Relaxed structures: Ba4N2FBr

In Ba4N2FBr, one N atom in 8 was replaced by C, S or As. All runs used one cell of 32 atoms, in which the atoms and the lattice relaxed.

Ba4N2FBr (R-3m), relaxed in PBEsol:
{"group": "R-3m", "cell": {"a": 4.01, "c": 43.274}, "sites": [["Ba", "6c", 0, 0, 0.1257], ["Ba", "6c", 0, 0, 0.3908], ["Br", "3a", 0, 0, 0], ["F", "3b", 0, 0, 0.5], ["N", "6c", 0, 0, 0.2418]]}

Ba4N2FBr (R-3m), relaxed in r2SCAN+D3(BJ):
{"group": "R-3m", "cell": {"a": 4.047, "c": 43.36}, "sites": [["Ba", "6c", 0, 0, 0.1261], ["Ba", "6c", 0, 0, 0.3912], ["Br", "3a", 0, 0, 0], ["F", "3b", 0, 0, 0.5], ["N", "6c", 0, 0, 0.2414]]}

Ba4N2FBr (R-3m), relaxed in HISS:
{"group": "R-3m", "cell": {"a": 4.047, "c": 43.547}, "sites": [["Ba", "6c", 0, 0, 0.1252], ["Ba", "6c", 0, 0, 0.3911], ["Br", "3a", 0, 0, 0], ["F", "3b", 0, 0, 0.5], ["N", "6c", 0, 0, 0.2419]]}

Ba4N2FBr (R-3m), relaxed in HSE06:
{"group": "R-3m", "cell": {"a": 4.057, "c": 43.801}, "sites": [["Ba", "6c", 0, 0, 0.125], ["Ba", "6c", 0, 0, 0.3911], ["Br", "3a", 0, 0, 0], ["F", "3b", 0, 0, 0.5], ["N", "6c", 0, 0, 0.242]]}

C substituting for N in Ba4N2FBr (R-3m), 1 in 8, spin-polarized, relaxed in r2SCAN:
{"group": "R3m", "cell": {"a": 8.19, "c": 43.473}, "sites": [["Ba", "3a", 0, 0, 0.1267], ["Ba", "3a", 0, 0, 0.3913], ["Ba", "3a", 0, 0, 0.6088], ["Ba", "3a", 0, 0, 0.8741], ["Ba", "9b", 0.0064, 0.5032, 0.1263], ["Ba", "9b", 0.1667, 0.3335, 0.2074], ["Ba", "9b", 0.167, 0.334, 0.9419], ["Ba", "9b", 0.1715, 0.343, 0.7242], ["Br", "3a", 0, 0, 0.9985], ["Br", "9b", 0.0002, 0.5001, 0.0001], ["C", "3a", 0, 0, 0.7574], ["F", "3a", 0, 0, 0.5001], ["F", "9b", 0.0008, 0.5004, 0.5001], ["N", "3a", 0, 0, 0.241], ["N", "9b", 0.0001, 0.5001, 0.2415], ["N", "9b", 0.1668, 0.3337, 0.0924]]}

C substituting for N in Ba4N2FBr (R-3m), 1 in 8, spin-polarized, relaxed in PBEsol:
{"group": "R3m", "cell": {"a": 8.074, "c": 43.136}, "sites": [["Ba", "3a", 0, 0, 0.1257], ["Ba", "3a", 0, 0, 0.3907], ["Ba", "3a", 0, 0, 0.6091], ["Ba", "3a", 0, 0, 0.8735], ["Ba", "9b", 0.0002, 0.5001, 0.1257], ["Ba", "9b", 0.0007, 0.5004, 0.391], ["Ba", "9b", 0.0094, 0.5047, 0.6095], ["Ba", "9b", 0.1696, 0.3392, 0.2073], ["Br", "3a", 0, 0, 0.0015], ["Br", "9b", 0.1668, 0.3336, 0.3331], ["C", "3a", 0, 0, 0.2431], ["F", "3a", 0, 0, 0.5], ["F", "9b", 0.0001, 0.5001, 0.4999], ["N", "3a", 0, 0, 0.7587], ["N", "9b", 0, 0.5, 0.7582], ["N", "9b", 0.0006, 0.5003, 0.2412]]}

C substituting for N in Ba4N2FBr (R-3m), 1 in 8, spin-polarized, relaxed in r2SCAN+D3(BJ):
{"group": "R3m", "cell": {"a": 8.15, "c": 43.232}, "sites": [["Ba", "3a", 0, 0, 0.1261], ["Ba", "3a", 0, 0, 0.3911], ["Ba", "3a", 0, 0, 0.6087], ["Ba", "3a", 0, 0, 0.8731], ["Ba", "9b", 0.0002, 0.5001, 0.1261], ["Ba", "9b", 0.0008, 0.5004, 0.3914], ["Ba", "9b", 0.0098, 0.5049, 0.6092], ["Ba", "9b", 0.1697, 0.3394, 0.2068], ["Br", "3a", 0, 0, 0.0016], ["Br", "9b", 0.1668, 0.3337, 0.3332], ["C", "3a", 0, 0, 0.2427], ["F", "3a", 0, 0, 0.4999], ["F", "9b", 0.1672, 0.3344, 0.8332], ["N", "3a", 0, 0, 0.7591], ["N", "9b", 0.0003, 0.5002, 0.2408], ["N", "9b", 0.1668, 0.3335, 0.0919]]}

C substituting for N in Ba4N2FBr (R-3m), 1 in 8, spin-polarized, relaxed in HISS:
{"group": "R3m", "cell": {"a": 8.154, "c": 43.44}, "sites": [["Ba", "3a", 0, 0, 0.1252], ["Ba", "3a", 0, 0, 0.3911], ["Ba", "3a", 0, 0, 0.6089], ["Ba", "3a", 0, 0, 0.8741], ["Ba", "9b", 0.0005, 0.5002, 0.3913], ["Ba", "9b", 0.01, 0.505, 0.6092], ["Ba", "9b", 0.1667, 0.3334, 0.4584], ["Ba", "9b", 0.1704, 0.3408, 0.2078], ["Br", "3a", 0, 0, 0.0014], ["Br", "9b", 0.1667, 0.3333, 0.3332], ["C", "3a", 0, 0, 0.2428], ["F", "3a", 0, 0, 0.4998], ["F", "9b", 0.0001, 0.5001, 0.4998], ["N", "3a", 0, 0, 0.7584], ["N", "9b", 0.0003, 0.5002, 0.2415], ["N", "9b", 0.1667, 0.3335, 0.0914]]}

C substituting for N in Ba4N2FBr (R-3m), 1 in 8, spin-polarized, relaxed in HSE06:
{"group": "R3m", "cell": {"a": 8.173, "c": 43.702}, "sites": [["Ba", "3a", 0, 0, 0.125], ["Ba", "3a", 0, 0, 0.3911], ["Ba", "3a", 0, 0, 0.609], ["Ba", "3a", 0, 0, 0.8743], ["Ba", "9b", 0.0004, 0.5002, 0.3913], ["Ba", "9b", 0.0097, 0.5048, 0.6092], ["Ba", "9b", 0.1667, 0.3335, 0.4583], ["Ba", "9b", 0.1704, 0.3408, 0.208], ["Br", "3a", 0, 0, 0.0014], ["Br", "9b", 0, 0.5, 0.9999], ["C", "3a", 0, 0, 0.2428], ["F", "3a", 0, 0, 0.4999], ["F", "9b", 0.0004, 0.5002, 0.4998], ["N", "3a", 0, 0, 0.7583], ["N", "9b", 0.0004, 0.5002, 0.2416], ["N", "9b", 0.1667, 0.3334, 0.0913]]}

S substituting for N in Ba4N2FBr (R-3m), 1 in 8, spin-polarized, relaxed in r2SCAN:
{"group": "R3m", "cell": {"a": 8.239, "c": 43.396}, "sites": [["Ba", "3a", 0, 0, 0.1276], ["Ba", "3a", 0, 0, 0.3907], ["Ba", "3a", 0, 0, 0.6086], ["Ba", "3a", 0, 0, 0.8735], ["Ba", "9b", 0.002, 0.501, 0.8744], ["Ba", "9b", 0.0234, 0.5117, 0.1283], ["Ba", "9b", 0.167, 0.334, 0.9416], ["Ba", "9b", 0.1799, 0.3598, 0.7226], ["Br", "3a", 0, 0, 0.9979], ["Br", "9b", 0.167, 0.334, 0.3338], ["F", "3a", 0, 0, 0.5001], ["F", "9b", 0.1671, 0.3342, 0.8332], ["N", "3a", 0, 0, 0.2412], ["N", "9b", 0, 0.5, 0.2414], ["N", "9b", 0.1669, 0.3337, 0.0921], ["S", "3a", 0, 0, 0.758]]}

S substituting for N in Ba4N2FBr (R-3m), 1 in 8, spin-polarized, relaxed in PBEsol:
{"group": "R3m", "cell": {"a": 8.12, "c": 43.029}, "sites": [["Ba", "3a", 0, 0, 0.1273], ["Ba", "3a", 0, 0, 0.3904], ["Ba", "3a", 0, 0, 0.6091], ["Ba", "3a", 0, 0, 0.8737], ["Ba", "9b", 0.0019, 0.5009, 0.8746], ["Ba", "9b", 0.0226, 0.5113, 0.1281], ["Ba", "9b", 0.1671, 0.3341, 0.942], ["Ba", "9b", 0.1799, 0.3598, 0.7222], ["Br", "3a", 0, 0, 0.9978], ["Br", "9b", 0.167, 0.334, 0.3339], ["F", "3a", 0, 0, 0.5], ["F", "9b", 0.0007, 0.5004, 0.4999], ["N", "3a", 0, 0, 0.2414], ["N", "9b", 0.0001, 0.5001, 0.2417], ["N", "9b", 0.1668, 0.3336, 0.0919], ["S", "3a", 0, 0, 0.7576]]}

S substituting for N in Ba4N2FBr (R-3m), 1 in 8, spin-polarized, relaxed in r2SCAN+D3(BJ):
{"group": "R3m", "cell": {"a": 8.198, "c": 43.147}, "sites": [["Ba", "3a", 0, 0, 0.1278], ["Ba", "3a", 0, 0, 0.3906], ["Ba", "3a", 0, 0, 0.6087], ["Ba", "3a", 0, 0, 0.8734], ["Ba", "9b", 0.0019, 0.501, 0.8743], ["Ba", "9b", 0.0232, 0.5116, 0.1285], ["Ba", "9b", 0.1671, 0.3342, 0.9417], ["Ba", "9b", 0.1801, 0.3601, 0.7225], ["Br", "3a", 0, 0, 0.9977], ["Br", "9b", 0.1671, 0.3341, 0.3338], ["F", "3a", 0, 0, 0.5004], ["F", "9b", 0.1668, 0.3335, 0.8331], ["N", "3a", 0, 0, 0.2412], ["N", "9b", 0.0001, 0.5001, 0.2414], ["N", "9b", 0.1668, 0.3336, 0.0922], ["S", "3a", 0, 0, 0.758]]}

As substituting for N in Ba4N2FBr (R-3m), 1 in 8, relaxed in r2SCAN:
{"group": "R3m", "cell": {"a": 8.299, "c": 43.544}, "sites": [["As", "3a", 0, 0, 0.757], ["Ba", "3a", 0, 0, 0.1273], ["Ba", "3a", 0, 0, 0.3908], ["Ba", "3a", 0, 0, 0.6085], ["Ba", "3a", 0, 0, 0.8736], ["Ba", "9b", 0.0026, 0.5013, 0.8747], ["Ba", "9b", 0.027, 0.5135, 0.1279], ["Ba", "9b", 0.1672, 0.3344, 0.9414], ["Ba", "9b", 0.1828, 0.3657, 0.7222], ["Br", "3a", 0, 0, 0.9958], ["Br", "9b", 0.0006, 0.5003, 0.9999], ["F", "3a", 0, 0, 0.5022], ["F", "9b", 0.1728, 0.3456, 0.8346], ["N", "3a", 0, 0, 0.2414], ["N", "9b", 0.1672, 0.3344, 0.5747], ["N", "9b", 0.1679, 0.3358, 0.0924]]}

As substituting for N in Ba4N2FBr (R-3m), 1 in 8, relaxed in PBEsol:
{"group": "R3m", "cell": {"a": 8.177, "c": 43.224}, "sites": [["As", "3a", 0, 0, 0.2441], ["Ba", "3a", 0, 0, 0.1259], ["Ba", "3a", 0, 0, 0.391], ["Ba", "3a", 0, 0, 0.6095], ["Ba", "3a", 0, 0, 0.8728], ["Ba", "9b", 0.0016, 0.5008, 0.3915], ["Ba", "9b", 0.0345, 0.5172, 0.6116], ["Ba", "9b", 0.1679, 0.3358, 0.4585], ["Ba", "9b", 0.1798, 0.3596, 0.2058], ["Br", "3a", 0, 0, 0.0046], ["Br", "9b", 0.1668, 0.3336, 0.3332], ["F", "3a", 0, 0, 0.4979], ["F", "9b", 0.0119, 0.506, 0.4987], ["N", "3a", 0, 0, 0.7586], ["N", "9b", 0.0015, 0.5008, 0.7581], ["N", "9b", 0.0027, 0.5014, 0.2411]]}

As substituting for N in Ba4N2FBr (R-3m), 1 in 8, relaxed in r2SCAN+D3(BJ):
{"group": "R3m", "cell": {"a": 8.256, "c": 43.283}, "sites": [["As", "3a", 0, 0, 0.2433], ["Ba", "3a", 0, 0, 0.1266], ["Ba", "3a", 0, 0, 0.3913], ["Ba", "3a", 0, 0, 0.6091], ["Ba", "3a", 0, 0, 0.8725], ["Ba", "9b", 0.0014, 0.5007, 0.3919], ["Ba", "9b", 0.0332, 0.5166, 0.6112], ["Ba", "9b", 0.1677, 0.3354, 0.4589], ["Ba", "9b", 0.1798, 0.3595, 0.2052], ["Br", "3a", 0, 0, 0.0045], ["Br", "9b", 0.1671, 0.3341, 0.3334], ["F", "3a", 0, 0, 0.4975], ["F", "9b", 0.0091, 0.5046, 0.4988], ["N", "3a", 0, 0, 0.7587], ["N", "9b", 0.0006, 0.5003, 0.7587], ["N", "9b", 0.0021, 0.501, 0.2408]]}

As substituting for N in Ba4N2FBr (R-3m), 1 in 8, relaxed in HISS:
{"group": "R3m", "cell": {"a": 8.265, "c": 43.545}, "sites": [["As", "3a", 0, 0, 0.7569], ["Ba", "3a", 0, 0, 0.1265], ["Ba", "3a", 0, 0, 0.3903], ["Ba", "3a", 0, 0, 0.6085], ["Ba", "3a", 0, 0, 0.8747], ["Ba", "9b", 0.0031, 0.5015, 0.8755], ["Ba", "9b", 0.0288, 0.5144, 0.1269], ["Ba", "9b", 0.1671, 0.3343, 0.9416], ["Ba", "9b", 0.1827, 0.3655, 0.7221], ["Br", "3a", 0, 0, 0.9961], ["Br", "9b", 0.0004, 0.5002, 0.9998], ["F", "3a", 0, 0, 0.502], ["F", "9b", 0.175, 0.3501, 0.8348], ["N", "3a", 0, 0, 0.2422], ["N", "9b", 0.1674, 0.3347, 0.5752], ["N", "9b", 0.1681, 0.3361, 0.0917]]}

As substituting for N in Ba4N2FBr (R-3m), 1 in 8, relaxed in HSE06:
{"group": "R3m", "cell": {"a": 8.285, "c": 43.817}, "sites": [["As", "3a", 0, 0, 0.2431], ["Ba", "3a", 0, 0, 0.125], ["Ba", "3a", 0, 0, 0.3916], ["Ba", "3a", 0, 0, 0.6098], ["Ba", "3a", 0, 0, 0.8736], ["Ba", "9b", 0.0008, 0.5004, 0.3917], ["Ba", "9b", 0.0315, 0.5158, 0.6112], ["Ba", "9b", 0.1685, 0.3369, 0.4577], ["Ba", "9b", 0.1811, 0.3621, 0.2067], ["Br", "3a", 0, 0, 0.0038], ["Br", "9b", 0.1668, 0.3335, 0.3335], ["F", "3a", 0, 0, 0.4984], ["F", "9b", 0.0186, 0.5093, 0.4984], ["N", "3a", 0, 0, 0.7578], ["N", "9b", 0.0019, 0.501, 0.758], ["N", "9b", 0.0032, 0.5016, 0.2418]]}
